Relaxed structures: W3Tc on amorphous ZrO2

The learned potential PET-MAD made the oxide and the electrode by melting and quenching. DFT then relaxed the atoms toward forces of 0.1 eV/Å.

A periodic stack of oxide and electrode (O84Tc20W59Zr42), relaxed in r2SCAN:
205
Lattice="10.5 0 0 0 10.5 0 0 0 26.6811" pbc="T T T"
O 9.076 0.941 0
Zr 4.83 9.18 0.019
O 7.25 5.276 0.098
Zr 3.732 2.31 0.223
O 3.718 7.162 0.206
Zr 1.623 6.228 0.407
O 3.642 0.182 0.848
Zr 9.785 9.384 0.758
Zr 0.043 2.425 0.89
O 8.535 7.607 0.956
O 1.076 4.343 1.103
Zr 7.248 1.141 1.256
O 5.569 2.642 1.334
O 0.633 0.363 1.405
O 0.736 7.856 1.355
O 8.421 2.881 1.559
O 5.725 8.415 1.705
O 5.354 5.529 1.897
O 8.218 9.883 1.946
O 2.951 2.48 2.116
Zr 7.273 4.5 2.059
O 2.561 6.038 2.334
Zr 2.357 0.104 2.482
O 3.038 8.711 2.463
Zr 7.605 7.951 2.662
Zr 4.34 7.172 2.8
O 0.285 2.645 2.953
O 6.343 0.888 3.093
O 8.163 5.938 3.065
Zr 1.809 4.125 3.209
Zr 4.81 2.465 3.366
Zr 1.352 7.612 3.424
O 6.438 3.737 3.756
O 9.436 8.008 3.82
O 0.584 5.7 3.885
O 1.095 9.618 3.889
O 3.414 0.887 4.036
O 6.014 7.336 3.972
O 8.994 0.651 4.234
O 3.646 3.993 4.203
O 3.066 7.299 4.599
Zr 10.053 2.414 4.901
Zr 7.027 0.563 5
O 9.024 4.149 4.974
Zr 9.419 6.16 4.971
O 1.409 3.272 5.16
Zr 9.967 9.613 5.222
O 5.435 1.926 5.297
O 5.424 9.695 5.406
O 7.823 9.136 5.578
Zr 6.93 3.903 5.792
Zr 3.892 0.334 5.909
O 7.456 6.023 5.929
O 0.466 7.641 5.852
O 7.962 2.126 6.048
Zr 6.151 7.771 5.975
O 0.187 0.895 6.149
Zr 3.179 3.801 6.33
O 5.115 4.593 6.521
O 2.421 9.603 6.642
Zr 2.549 7.42 6.682
O 2.04 5.432 6.76
O 3.497 1.907 7.107
O 4.518 7.521 7.055
W 8.201 9.239 7.671
W 10.133 7.647 7.814
W 8.108 6.138 7.892
W 9.907 0.547 7.98
W 7.483 1.87 8.076
W 5.659 4.385 8.524
W 2.074 10.1 8.532
W 1.292 5.132 8.646
W 4.945 1.437 8.684
Tc 6.019 7.613 8.836
W 1.204 2.134 9.104
W 8.783 3.927 9.129
Tc 4.416 9.54 9.455
W 3.365 3.766 9.58
Tc 1.625 7.785 9.606
W 3.852 6.626 9.763
Tc 7.211 10.405 9.868
W 8.275 7.995 10.123
W 10.301 9.655 10.124
Tc 6.947 5.577 10.448
W 9.917 5.954 10.356
W 9.189 1.607 10.467
W 6.357 2.733 10.521
W 3.129 1.391 10.711
Tc 0.415 3.464 10.987
Tc 1.977 5.507 11.266
Tc 4.631 4.793 11.454
W 5.724 7.82 11.494
W 2.928 9.26 11.453
W 5.463 0.205 11.673
W 0.945 0.611 12.064
W 8.259 4.058 12.108
W 0.336 7.97 12.227
W 8.356 6.709 12.521
W 7.697 1.372 12.593
W 7.913 9.276 12.593
Tc 2.341 3.019 12.741
W 3.167 7.049 12.786
W 5.251 2.884 13.144
W 0.366 5.389 13.189
W 3.604 0.736 13.385
W 9.985 2.699 13.414
W 5.935 5.788 13.372
W 4.889 8.876 13.813
W 9.814 10.423 13.959
W 3.356 4.868 14.105
W 2.028 9.083 14.267
Tc 6.233 0.412 14.634
Tc 7.018 7.727 14.634
W 1.423 1.303 14.75
W 8.674 5.089 14.82
W 7.25 2.865 14.858
W 9.673 7.625 14.863
Tc 1.147 3.903 15.266
W 1.463 6.774 15.465
W 4.068 2.504 15.573
W 4.001 6.951 15.582
W 5.953 4.964 15.816
Tc 3.693 0.061 15.97
W 8.399 9.702 16.024
W 9.519 2.155 16.151
W 0.568 9.857 16.438
W 5.772 8.78 16.681
W 3.143 4.502 16.941
Tc 7.869 6.786 17.047
W 6.618 1.132 17.131
Tc 10.377 5.087 17.087
W 1.445 2.122 17.251
Tc 2.787 8.634 17.369
W 8.139 4.202 17.492
Tc 5.618 3.359 17.831
W 10.268 7.735 17.785
W 5.334 6.432 17.898
W 2.293 6.454 18.169
W 9.317 0.756 18.305
Tc 7.672 9.328 18.413
W 3.817 1.813 18.465
Tc 4.828 10.024 18.534
Tc 1.743 0.109 18.627
O 7.247 3.913 19.255
O 9.363 1.739 19.928
O 5.295 5.747 19.913
O 10.416 7.692 19.85
O 2.37 6.347 20.183
Zr 7.252 6.556 20.372
O 7.797 8.516 20.381
O 4.997 9.353 20.417
O 3.652 2.127 20.508
Zr 4.119 7.399 20.581
Zr 10.11 9.574 20.558
O 1.376 0.14 20.654
Zr 5.305 3.606 20.731
O 8.929 5.467 20.716
Zr 0.408 5.849 20.679
Zr 6.82 0.022 20.878
Zr 8.596 3.323 20.887
O 6.801 2.108 21.019
O 0.404 3.767 21.022
Zr 3.405 0.025 21.21
Zr 2.059 2.911 21.731
O 3.514 4.334 21.801
O 6.817 4.66 21.769
O 5.875 7.37 21.79
O 8.657 10.361 21.803
O 2.896 8.635 21.87
O 5.277 0.352 22.343
O 0.154 8.709 22.526
O 0.693 6.11 22.712
O 2.464 1.151 22.766
O 8.744 3.053 22.99
O 3.691 6.714 23.284
O 5.169 3.092 23.355
Zr 1.862 7.768 23.404
Zr 9.072 9.397 23.626
O 1.786 3.607 23.652
Zr 6.98 4.141 23.715
Zr 5.645 7.647 23.778
O 7.724 7.866 23.813
Zr 3.595 4.722 23.877
O 7.626 0.276 24.127
O 10.394 0.592 24.165
Zr 5.68 1.037 24.213
O 8.593 5.386 24.279
Zr 0.132 4.891 24.446
O 5.614 5.569 24.391
O 4.93 9.342 24.588
Zr 1.9 0.702 24.65
Zr 8.893 1.843 24.744
O 1.996 9.216 24.804
O 1.997 5.881 24.998
O 3.895 1.326 25.125
O 6.993 2.576 25.082
O 10.042 3.29 25.623
O 9.493 8.738 25.552
Zr 8.307 6.882 25.722
O 6.193 7.529 25.893
O 3.975 4.203 25.992
O 10.279 6.142 26.017
O 1.722 1.943 26.303
O 6.139 0.256 26.507
Zr 5.243 5.777 26.582

A periodic stack of oxide and electrode (O84Tc20W59Zr42), relaxed in r2SCAN:
205
Lattice="10.5 0 0 0 10.5 0 0 0 26.8138" pbc="T T T"
Zr 6.992 1.248 0.293
Zr 6.749 5.957 0.287
Zr 1.863 3.487 0.364
Zr 9.137 3.588 0.586
O 0.347 4.927 0.948
O 2.471 1.641 1.01
O 3.062 7.046 1.077
Zr 8.971 9.057 1.312
O 5.095 1.61 1.419
O 0.11 7.543 1.367
O 0.015 2.442 1.491
O 7.504 2.927 1.548
O 8.36 5.335 1.54
Zr 1.964 8.911 1.623
O 3.169 4.047 1.903
O 5.675 5.43 2.032
O 8.015 0.317 2.129
O 0.22 9.991 2.087
O 8.087 7.854 2.623
Zr 3.561 5.948 2.654
Zr 10.203 5.981 2.725
O 3.047 10.272 2.671
Zr 3.628 2.021 2.808
Zr 10.495 1.26 3.084
Zr 7.125 4.413 3.15
O 5.937 9.484 3.322
O 2.46 7.858 3.392
O 1.567 5.411 3.543
O 1.595 2.175 3.807
Zr 6.959 0.758 3.859
O 6.247 2.827 3.906
O 9.127 4.696 3.891
O 4.804 7.167 3.996
O 8.913 1.883 4.129
Zr 4.061 9.248 4.177
O 10.137 7.169 4.336
Zr 6.998 8.024 4.288
O 4.689 0.881 4.372
O 3.711 3.451 4.442
O 6.953 5.887 4.675
O 7.919 9.794 4.957
Zr 1.867 3.939 5.176
Zr 1.516 7.241 5.25
O 10.424 0.248 5.601
O 3.049 5.726 5.65
O 2.477 9.355 5.556
Zr 5.073 2.491 5.792
Zr 9.033 5.692 5.775
O 7.016 1.634 6.021
O 0.589 5.44 6.044
Zr 5.028 6.265 6.026
O 5.335 8.653 5.979
Zr 9.217 2.067 6.168
O 8.067 7.524 6.18
O 0.802 2.591 6.405
O 5.492 4.356 6.412
O 8.701 3.913 6.509
O 0.302 8.142 6.644
Zr 1.651 0.48 6.71
Zr 9.138 9.312 6.685
O 3.346 1.741 6.764
Tc 3.48 8.589 7.315
O 8.791 0.696 7.693
Tc 2.294 5.839 7.746
W 6.693 1.302 7.989
Tc 7.157 7.106 8.026
W 5.722 9.374 8.062
Tc 1.157 3.038 8.464
Tc 5.476 4.186 8.509
W 4.245 1.5 8.586
W 0.903 8.019 8.575
W 4.46 6.938 8.883
Tc 0.163 0.214 9.098
W 0.13 5.421 9.38
W 3.16 4.253 9.469
W 8.977 7.991 9.553
W 3.268 9.437 9.637
W 8.18 0.222 9.841
Tc 7.961 5.44 9.871
W 9.64 2.76 9.989
W 6.902 3.01 10.15
W 2.044 1.43 10.272
W 6.444 8.301 10.39
Tc 2.324 6.589 10.513
W 5.692 0.326 10.732
W 5.412 5.534 10.936
W 0.83 9.204 11.148
W 1.282 3.902 11.309
W 4.527 2.703 11.382
W 10.199 6.809 11.536
W 4.243 7.901 11.796
W 8.968 4.412 12.016
W 8.528 9.416 12.106
W 10.252 1.472 12.19
Tc 3.671 10.453 12.155
Tc 7.324 6.773 12.336
W 7.541 1.634 12.361
Tc 3.354 4.984 12.523
W 6.304 4.064 13.001
W 2.449 2.117 13.061
Tc 6.166 9.444 13.063
W 1.992 7.181 13.239
W 1.81 9.823 13.463
W 5.335 1.326 13.79
W 0.939 4.028 13.939
W 5.13 6.372 13.923
W 9.998 6.24 14.094
W 10.042 8.931 14.146
Tc 9.031 3.144 14.189
Tc 4.059 3.515 14.497
W 8.221 0.476 14.611
W 4.107 8.684 14.724
Tc 0.5 1.073 14.778
W 7.637 8.201 14.844
Tc 7.53 5.54 14.902
W 3.173 0.628 15.349
W 2.423 5.637 15.438
W 6.902 3.012 15.624
W 1.554 8.397 15.96
W 5.966 10.325 15.961
W 9.856 4.691 16.352
W 9.614 2.144 16.541
W 2.023 3.182 16.503
Tc 4.915 4.946 16.532
W 5.731 7.475 16.475
W 9.66 7.31 16.73
W 4.544 2.049 16.891
Tc 9.552 9.849 16.87
W 1.531 0.684 17.378
W 7.534 5.708 17.379
W 3.335 7.248 17.407
W 7.354 1.233 17.607
W 3.991 9.794 17.779
W 1.051 5.967 17.908
W 7.426 8.923 17.853
W 3.301 4.679 18.287
W 5.971 3.438 18.518
Tc 1.228 8.96 18.472
Tc 0.558 3.078 18.586
W 8.392 3.537 18.568
W 9.86 0.868 18.986
O 0.74 4.979 19.639
O 4.2 10.188 19.683
O 7.545 8.687 19.79
Zr 9.623 8.417 19.991
O 3.436 4.888 20.363
Zr 2.61 6.857 20.398
O 5.673 3.229 20.458
O 8.613 3.8 20.563
O 1.336 8.579 20.69
Zr 5.758 9.18 20.673
O 9.474 10.488 20.757
Zr 2.488 10.336 20.942
O 9.391 6.69 21.174
O 4.279 7.571 21.296
Zr 3.871 3.3 21.446
Zr 10.257 4.849 21.356
O 2.449 1.844 21.572
O 6.677 0.227 21.68
Zr 7.045 3.653 21.939
O 1.531 5.995 21.963
O 6.766 7.758 22.038
O 4.21 10.085 22.121
Zr 8.537 0.28 22.62
O 5.675 4.966 22.72
O 5.285 2.463 22.895
O 8.543 4.849 22.949
O 1.546 10.292 22.882
O 0.483 3.783 23
Zr 8.449 6.969 23.036
O 9.341 8.879 23.032
O 7.944 2.288 23.082
Zr 5.219 7.002 23.123
O 3.059 3.75 23.346
Zr 5.302 0.479 23.493
Zr 1.65 1.815 23.579
O 10.134 1.282 23.662
Zr 1.952 5.483 23.863
Zr 0.732 8.714 23.933
O 2.41 7.609 23.985
O 10.364 6.684 24.083
O 7.096 10.149 24.094
Zr 9.388 3.216 24.306
O 6.989 7.008 24.428
O 3.332 0.99 24.512
O 4.869 8.593 24.466
O 4.057 5.845 24.569
Zr 4.894 3.714 24.693
O 5.655 1.837 25.442
O 0.853 2.917 25.389
Zr 6.747 8.793 25.64
O 9.239 4.831 25.698
O 0.358 8.597 25.846
O 6.291 4.553 25.856
O 1.756 5.891 25.868
Zr 3.538 7.549 25.862
O 8.475 2.287 25.981
O 3.526 3.253 26.057
Zr 10.338 6.541 26.258
Zr 3.934 0.945 26.524
O 8.136 10.058 26.567
O 5.59 10.174 26.624
O 5.443 7.406 26.699
O 8.246 7.496 26.685
O 2.947 9.417 26.697

A periodic stack of oxide and electrode (O84Tc20W59Zr42), relaxed in r2SCAN:
205
Lattice="10.5 0 0 0 10.5 0 0 0 26.5142" pbc="T T T"
Zr 4.649 0.687 0.221
O 5.58 5.402 0.163
Zr 7.637 9.383 0.236
O 3.004 2.117 0.266
O 9.562 3.149 0.341
Zr 7.64 2.116 0.406
Zr 3.918 4.103 0.355
O 5.59 2.586 0.688
O 1.67 8.162 0.663
O 0.915 0.676 0.982
O 9.612 8.714 0.974
O 8.751 0.536 1.15
O 2.894 5.735 1.155
O 7.907 5.904 1.168
O 6.314 0.197 1.352
O 3.35 10.208 1.381
O 0.194 5.769 1.673
Zr 5.917 6.697 1.665
O 1.361 3.301 1.827
O 7.253 8.274 2.091
O 4.569 8.097 2.194
O 7.715 2.989 2.28
Zr 9.78 3.728 2.348
Zr 2.446 1.512 2.377
Zr 9.127 7.068 2.422
O 3.977 3.792 2.485
Zr 2.526 8.579 2.501
Zr 10.056 10.411 2.55
O 4.463 1.282 2.777
Zr 2.28 4.974 3.008
Zr 5.81 2.748 3.08
Zr 5.467 9.863 3.065
O 10.228 1.914 3.309
O 0.101 8.403 3.276
O 8.822 5.172 3.393
O 5.966 5.854 3.422
O 1.572 10.362 3.351
O 2.321 6.915 3.657
O 6.638 0.922 3.968
O 0.536 4.303 4.179
O 3.79 9.57 4.172
O 9.175 10.268 4.407
O 2.421 2.03 4.472
O 8.693 7.29 4.553
O 6.412 8.947 4.713
O 3.087 4.893 4.94
O 5.658 3.132 5.007
Zr 6.454 6.93 5.037
Zr 0.427 2.379 5.258
Zr 9.467 5.312 5.277
Zr 10.247 8.671 5.331
Zr 2.678 0.082 5.499
Zr 7.461 10.481 5.518
O 9.148 3.248 5.846
O 4.56 7.179 5.817
O 7.49 5.277 5.864
Zr 2.526 6.714 5.891
O 1.783 8.709 5.886
O 0.35 6.623 5.979
Zr 3.821 3.397 6.065
O 0.683 0.555 6.167
O 3.959 1.309 6.532
O 8.658 9.078 6.557
O 1.66 3.229 6.673
Zr 7.171 3.225 6.663
O 7.028 1.24 7.041
O 5.44 4.467 7.019
W 7.092 5.832 7.793
W 4.878 7.156 7.776
W 7.524 8.247 7.911
Tc 0.205 6.434 8.201
Tc 1.257 0.545 8.3
W 3.709 1.14 8.531
W 2.166 3.649 8.508
Tc 2.442 8.77 8.46
Tc 2.819 6.07 8.62
W 5.015 4.037 8.947
W 5.084 9.346 9.021
W 6.382 1.595 9.173
W 7.821 4.228 9.573
W 8.894 7.045 9.76
W 7.77 9.757 9.769
W 9.139 1.932 9.871
W 0.014 4.708 10.059
Tc 10.384 9.981 10.169
W 1.266 2.168 10.41
W 1.231 7.468 10.369
W 2.597 10.163 10.682
W 3.904 2.565 10.932
Tc 2.64 5.002 10.895
Tc 3.956 7.757 10.852
W 5.3 5.456 11.143
W 5.235 0.198 11.263
W 6.569 2.988 11.525
W 6.555 8.204 11.474
W 7.936 0.584 11.865
Tc 7.935 5.771 11.876
W 9.31 3.298 12.098
W 9.283 8.547 12.1
W 0.159 0.804 12.42
W 0.106 6.104 12.384
Tc 1.378 8.906 12.693
W 1.449 3.646 12.75
W 2.777 1.192 13.014
W 2.76 6.52 12.99
Tc 4.086 9.273 13.206
W 4.127 4.028 13.279
W 5.424 6.836 13.505
W 5.416 1.569 13.562
W 6.754 4.386 13.801
W 6.773 9.596 13.773
W 8.125 1.961 14.084
W 8.109 7.214 14.085
Tc 9.419 10.029 14.346
W 9.486 4.783 14.412
Tc 0.24 2.285 14.667
W 0.303 7.578 14.743
W 1.625 5.118 15.024
W 1.63 10.338 15.076
W 2.925 2.675 15.323
W 2.965 7.933 15.297
W 4.249 5.47 15.6
W 4.286 0.242 15.688
W 5.647 8.319 15.727
W 5.549 2.999 15.906
Tc 7.04 0.528 15.952
W 6.951 5.841 16.079
W 8.203 3.334 16.277
Tc 8.287 8.584 16.507
W 9.674 0.906 16.747
W 9.667 6.182 16.651
W 0.479 8.941 16.939
Tc 0.434 3.753 17.033
W 1.786 1.324 17.275
W 1.707 6.566 17.467
W 3.108 4.101 17.697
Tc 4.554 7.027 17.688
W 3.127 9.374 17.74
W 5.875 9.758 17.917
Tc 4.302 1.722 17.988
Tc 7.106 2.047 18.148
W 5.911 4.551 18.192
Tc 7.177 7.227 18.254
Tc 8.438 4.697 18.355
W 8.426 9.981 18.481
W 9.558 2.481 18.762
O 1.564 6.538 19.526
Zr 0.915 0.164 19.825
O 3.033 4.274 19.836
O 2.673 9.552 19.791
O 9.775 9.369 19.903
Zr 3.648 6.338 20.025
O 4.461 1.357 20.119
O 5.481 5.042 20.106
O 6.708 9.739 20.073
O 10.248 1.899 20.442
Zr 4.581 9.786 20.468
Zr 4.566 3.261 20.707
Zr 7.64 4.84 20.904
O 7.249 6.828 21.029
O 4.712 7.798 21.112
Zr 0.516 6.231 21.231
Zr 8.234 8.753 21.206
O 9.633 4.629 21.342
O 1.633 1.093 21.74
O 6.404 3.546 21.972
Zr 0.339 2.925 22.116
O 1.915 7.461 22.065
O 9.592 7.357 22.217
O 1.453 4.705 22.269
O 9.212 10.118 22.347
O 4.229 5.454 22.485
O 4.104 10.123 22.525
O 3.941 2.703 22.623
Zr 5.733 6.819 22.636
O 7.093 8.624 23.043
O 6.735 0.987 23.084
O 9.343 2.536 23.22
Zr 2.806 1.037 23.333
Zr 8.739 0.733 23.826
Zr 5.869 2.715 23.753
Zr 2.88 4.505 23.775
O 7.329 5.963 23.752
Zr 2.584 8.071 23.77
O 4.638 7.965 23.88
O 1.646 2.653 23.98
Zr 5.654 9.843 23.983
Zr 8.983 7.506 24.205
O 2.181 9.963 24.606
O 4.604 1.123 24.654
O 2.644 6.33 24.751
O 0.611 7.853 24.809
O 4.452 3.856 24.882
O 9.098 9.401 25.035
O 10.46 0.984 25.137
O 7.251 3.384 25.197
O 9.603 5.903 25.381
O 7.311 0.631 25.479
Zr 7.568 5.384 25.743
O 7.464 7.57 25.743
O 1.835 4.323 25.812
O 5.45 9.428 25.917
Zr 0.479 9.624 25.972
Zr 0.922 2.465 26.176
Zr 1.139 6.291 26.339

A periodic stack of oxide and electrode (O84Tc20W59Zr42), relaxed in r2SCAN:
205
Lattice="10.5 0 0 0 10.5 0 0 0 26.535" pbc="T T T"
O 5.501 3.964 0.098
Zr 10.147 7.242 0.072
Zr 6.636 8.755 0.109
Zr 7.12 5.378 0.164
O 7.396 0.118 0.359
Zr 6.339 2.008 0.436
O 8.053 3.212 0.377
Zr 3.61 5.988 0.562
O 1.55 6.142 0.582
O 9.767 1.377 1.066
O 7.773 7.339 1.161
O 1.953 0.114 1.262
O 3.276 7.98 1.329
O 0.016 3.84 1.407
O 9.89 9.166 1.415
O 4.744 1.559 1.657
O 2.944 4.33 1.763
O 10.175 6.65 2.102
O 5.583 9.152 2.054
O 7.555 4.834 2.179
O 4.946 6.231 2.224
Zr 0.379 0.294 2.437
O 7.123 1.959 2.455
Zr 8.79 3.143 2.451
Zr 1.116 5.234 2.474
Zr 3.543 2.638 2.85
Zr 8.934 7.982 3.071
Zr 6.209 0.245 3.205
Zr 4.208 8.038 3.189
O 1.807 1.661 3.398
O 8.013 9.829 3.417
Zr 6.271 5.469 3.556
O 9.705 1.669 3.705
O 2.33 6.671 3.732
O 10.085 4.273 3.842
O 4.904 3.905 3.87
O 7.358 7.106 4.047
O 10.47 9.419 4.059
O 4.606 1.373 4.286
O 2.246 4.012 4.38
O 2.871 9.179 4.368
O 5.412 9.336 4.653
O 7.486 4.12 4.78
O 4.876 6.712 4.845
O 10.008 6.944 4.776
Zr 0.68 2.698 4.853
O 7.201 1.195 5.064
Zr 1.292 8.047 5.076
Zr 8.905 0.155 5.227
Zr 5.912 2.744 5.362
Zr 3.362 5.378 5.403
Zr 9.079 5.287 5.558
Zr 3.89 10.401 5.885
O 0.085 1.122 6.001
Zr 6.339 7.955 6.031
O 8.082 9.011 6.067
O 2.007 6.607 6.343
O 10.475 3.991 6.369
O 4.933 4.316 6.378
O 7.565 6.34 6.447
O 5.006 1.487 6.788
O 4.594 8.93 7.219
W 1.187 0.233 7.477
Tc 8.688 9.217 8.031
Tc 2.657 6.164 8.2
Tc 3.295 2.25 8.33
W 10.315 3.876 8.341
W 4.69 4.769 8.275
W 7.849 6.39 8.407
W 5.907 1.758 8.545
W 4.912 7.341 8.717
W 9.28 1.109 8.775
W 3.15 9.594 8.757
Tc 7.952 3.963 9.113
W 0.356 9.119 9.357
W 6.845 9.842 9.503
W 1.427 1.452 9.745
W 2.197 4.209 9.751
W 10.064 5.937 9.998
W 2.169 7.449 10.252
Tc 5.346 3.507 10.379
W 4.477 0.861 10.483
W 6.491 6.031 10.537
W 7.578 1.662 10.601
Tc 8.165 8.034 10.866
W 4.752 8.671 10.905
W 9.972 3.179 10.985
Tc 3.88 5.83 11.209
W 9.674 10.465 11.296
W 2.16 10.249 11.596
Tc 0.102 7.923 11.828
Tc 7.708 3.923 11.865
W 3.244 2.844 12.059
W 1.237 5.188 12.105
W 6.978 10.019 12.244
Tc 0.905 2.053 12.601
W 5.972 2.095 12.595
W 8.55 6.072 12.75
W 2.756 8.045 12.762
Tc 5.906 7.55 12.855
W 5.518 4.896 12.953
W 8.759 1.565 13.299
W 4.568 10.302 13.296
W 0.417 9.848 13.865
W 9.841 3.977 13.962
W 8.683 8.286 13.98
W 3.426 5.986 14.068
W 0.645 6.702 14.138
W 2.48 0.863 14.303
W 4.406 2.622 14.543
Tc 1.996 3.887 14.502
W 7.073 3.831 14.737
Tc 6.737 1.217 14.914
Tc 6.649 6.411 15.046
Tc 6.506 9.247 15.12
W 2.514 8.645 15.26
W 0.343 1.927 15.354
W 9.07 10.375 15.694
W 9.036 5.742 15.801
W 4.709 7.671 16.037
W 4.678 4.731 16.125
W 4.393 0.079 16.244
W 0.027 8.134 16.216
Tc 8.609 2.721 16.312
W 2.193 6.093 16.691
W 2.693 2.736 16.823
W 1.432 0.032 16.924
Tc 0.318 4.168 16.859
W 5.611 2.457 17.118
W 7.729 7.895 17.104
W 7.359 0.324 17.552
Tc 7.303 4.997 17.556
W 10.086 1.637 18.145
W 10.398 6.409 18.064
W 2.543 8.271 18.058
W 5.119 6.258 18.174
W 5.534 9.152 18.194
W 3.294 0.906 18.417
W 9.81 9.55 18.365
Tc 2.91 4.623 18.515
Tc 7.464 2.552 18.674
O 7.977 4.851 19.694
Zr 7.738 7.036 19.941
O 0.053 2.5 20.006
O 5.222 9.864 20.07
O 5.746 6.243 20.247
O 9.914 6.464 20.218
O 3.085 7.866 20.155
O 2.513 0.976 20.267
O 10.113 9.213 20.259
Zr 7.16 0.104 20.514
O 1.924 4.708 20.505
O 6.822 2.161 20.574
O 4.358 3.978 20.74
Zr 9.983 4.389 20.725
Zr 0.996 7.771 20.665
Zr 0.205 0.604 20.997
Zr 6.408 4.103 20.98
Zr 3.708 6.013 21.05
Zr 2.711 2.849 21.209
O 7.619 8.698 21.201
Zr 3.609 9.912 21.308
O 8.864 0.816 21.733
O 1.646 9.495 21.786
O 8.337 4.03 22.028
O 1.145 1.887 22.376
O 2.108 6.851 22.433
O 3.815 1.103 22.46
O 0.15 4.862 22.616
O 6.499 0.226 22.673
O 6.039 3.194 22.811
O 4.829 5.917 22.765
O 8.13 6.898 23.039
O 4.228 8.921 22.97
O 2.931 3.711 23.086
O 10.117 8.899 23.13
Zr 7.774 1.961 23.229
Zr 8.091 8.969 23.279
Zr 8.899 5.303 23.802
Zr 1.435 8.562 23.785
Zr 1.798 5.31 23.978
Zr 4.903 0.313 24.099
Zr 2.005 1.897 24.212
Zr 4.827 7.293 24.221
O 8.532 0.317 24.355
O 8.949 3.165 24.382
Zr 5.059 3.798 24.463
O 6.344 8.695 24.483
O 2.521 10.342 24.495
O 0.374 6.635 24.588
O 6.819 5.04 24.675
O 6.342 1.832 24.887
O 3.901 2.085 24.97
O 1.199 3.719 25.107
O 3.669 5.281 25.097
O 3.006 7.697 25.089
O 0.372 1.286 25.328
O 8.638 8.484 25.587
O 0.754 8.943 25.8
O 9.079 5.511 25.963
O 4.737 9.924 25.999
Zr 10.042 3.012 26.104
Zr 9.494 10.332 26.067
O 5.504 6.893 26.229
Zr 2.811 9.437 26.491
